Relaxed crystal structures

HgCdO2 (C2/m), relaxed in r2SCAN+D4:
{"group": "C2/m", "cell": {"a": 5.954, "b": 3.446, "c": 6.013, "beta": 93.13}, "sites": [["Cd", "2a", 0, 0, 0], ["Hg", "2d", 0.5, 0, 0.5], ["O", "4i", 0.3471, 0, 0.1972]]}

HgPtO2 (C2/m), relaxed in r2SCAN+D4:
{"group": "C2/m", "cell": {"a": 7.354, "b": 3.125, "c": 6.014, "beta": 121.17}, "sites": [["Pt", "2a", 0, 0, 0], ["Hg", "2d", 0, 0.5, 0.5], ["O", "4i", 0.1135, 0.5, 0.251]]}

Hg2BO3 (P-1), relaxed in r2SCAN+D4:
{"group": "P-1", "cell": {"a": 6.17, "b": 9.82, "c": 3.618, "alpha": 75.55, "beta": 72.34, "gamma": 70.1}, "sites": [["Hg", "2i", 0.7016, 0.0248, 0.8753], ["Hg", "1c", 0, 0.5, 0], ["Hg", "1e", 0.5, 0.5, 0], ["B", "2i", 0.9306, 0.2631, 0.7077], ["O", "2i", 0.9959, 0.1196, 0.6764], ["O", "2i", 0.095, 0.3214, 0.7495], ["O", "2i", 0.7027, 0.3486, 0.6647]]}

Hg2UO4 (P2/m), relaxed in r2SCAN+rVV10:
{"group": "P2/m", "cell": {"a": 5.7, "b": 3.626, "c": 6.064, "beta": 102.43}, "sites": [["U", "1a", 0, 0, 0], ["Hg", "2n", 0.3415, 0.5, 0.6187], ["O", "2n", 0.055, 0.5, 0.7891], ["O", "2m", 0.3195, 0, 0.129]]}

Hg2MoO4 (P2/c), relaxed in r2SCAN+D4:
{"group": "P2/c", "cell": {"a": 6.309, "b": 4.948, "c": 8.517, "beta": 90.94}, "sites": [["Hg", "4g", 0.1968, 0.0455, 0.9851], ["Mo", "2f", 0.5, 0.5364, 0.25], ["O", "4g", 0.7262, 0.337, 0.2552], ["O", "4g", 0.5026, 0.7584, 0.0803]]}

Hg2MoO4 (P2/c), relaxed in r2SCAN+U+rVV10:
{"group": "P2/c", "cell": {"a": 6.329, "b": 4.949, "c": 8.325, "beta": 90.51}, "sites": [["Hg", "4g", 0.1976, 0.038, 0.9873], ["Mo", "2f", 0.5, 0.5327, 0.25], ["O", "4g", 0.7265, 0.3343, 0.2527], ["O", "4g", 0.501, 0.7569, 0.0774]]}

Hg3Mo2O8 (C2/m), relaxed in r2SCAN+D4:
{"group": "C2/m", "cell": {"a": 9.002, "b": 6.137, "c": 8.435, "beta": 103.89}, "sites": [["Hg", "2a", 0, 0, 0], ["Hg", "4i", 0.1225, 0, 0.4508], ["Mo", "4i", 0.412, 0, 0.2121], ["O", "4i", 0.2611, 0, 0.0389], ["O", "4i", 0.3411, 0, 0.394], ["O", "8j", 0.0255, 0.2651, 0.2069]]}
